Relaxed structures: Pbcm TlF(100) on Fm-3m NdN(100)

1 cell of TlF(100) on 2 of NdN(100), with [010] along [001]; the film is strained by +2.0% and −3.9% in the plane and +1.1% along its normal. The learned potential PET-MAD placed the film on the substrate, for up to three pairs of terminations. DFT then relaxed up to 6 Å on each side of the interface, with the rest of the substrate held and the rest of the film rigid, and the same atoms of each slab alone.

The interface (12 F, 18 N, 18 Nd and 12 Tl atoms), relaxed in r2SCAN+rVV10:
60
Lattice="3.6376 3.6376 0 -3.6376 3.6376 0 0 0 53.76" pbc="T T F"
Nd 0.001 0.001 7.161
Nd 0.001 3.639 7.161
N -1.821 5.45 7.279
N 1.816 5.45 7.279
N -0.002 0.002 9.655
N -0.002 3.64 9.655
Nd -1.817 1.819 9.756
Nd -1.817 5.456 9.756
Nd 0 0 12.417
N -1.819 1.819 12.417
N 1.819 1.819 12.417
Nd 0 3.638 12.417
N 0 0 14.989
Nd -1.819 1.819 14.989
Nd 1.819 1.819 14.989
N 0 3.638 14.989
Nd 0 0 17.562
N -1.819 1.819 17.562
N 1.819 1.819 17.562
Nd 0 3.638 17.562
N 0 0 20.134
Nd -1.819 1.819 20.134
Nd 1.819 1.819 20.134
N 0 3.638 20.134
Nd 0 0 22.706
N -1.819 1.819 22.706
N 1.819 1.819 22.706
Nd 0 3.638 22.706
N 0 0 25.338
Nd 1.818 1.818 25.294
N 0 3.638 25.344
Nd 1.818 5.455 25.293
N -1.814 1.831 27.696
N 1.825 1.831 27.699
Nd -0.002 3.634 27.792
Nd -0.002 7.271 27.798
Tl -1.876 3.686 31.008
Tl 1.861 3.71 31.008
F 0.034 2.044 31.774
F -0.05 5.335 31.775
F -1.989 3.644 33.437
F 1.976 3.753 33.437
Tl 0.009 1.923 34.2
Tl -0.023 5.474 34.2
Tl -1.876 3.648 37.129
Tl 1.861 3.748 37.13
F 0.174 2.054 37.898
F -0.184 5.337 37.899
F -2 3.522 39.558
F 1.998 3.868 39.559
Tl 0.042 1.931 40.327
Tl -0.054 5.468 40.327
Tl -1.857 3.673 43.273
Tl 1.844 3.732 43.269
F 0.112 2.007 44.043
F -0.117 5.402 44.04
F -1.935 3.587 45.704
F 1.932 3.801 45.705
Tl 0.016 1.909 46.482
Tl -0.038 5.49 46.477

The strained slab of Pbcm TlF(100) alone (12 F and 12 Tl atoms), relaxed in r2SCAN+rVV10:
24
Lattice="3.6376 3.6376 0 -3.6376 3.6376 0 0 0 28.8" pbc="T T F"
Tl -1.865 3.687 6.658
Tl 1.821 3.737 6.658
F 0.079 1.987 7.438
F -0.122 5.436 7.441
F -1.941 3.602 9.073
F 1.903 3.821 9.073
Tl 0.009 1.92 9.857
Tl -0.047 5.504 9.858
Tl -1.887 3.662 12.799
Tl 1.85 3.762 12.8
F 0.163 2.067 13.569
F -0.195 5.351 13.569
F -2.011 3.535 15.228
F 1.987 3.882 15.229
Tl 0.032 1.945 15.997
Tl -0.065 5.482 15.997
Tl -1.868 3.687 18.943
Tl 1.833 3.745 18.94
F 0.101 2.021 19.714
F -0.128 5.416 19.71
F -1.945 3.6 21.374
F 1.921 3.814 21.376
Tl -0.049 5.504 22.147
Tl 0.005 1.922 22.152
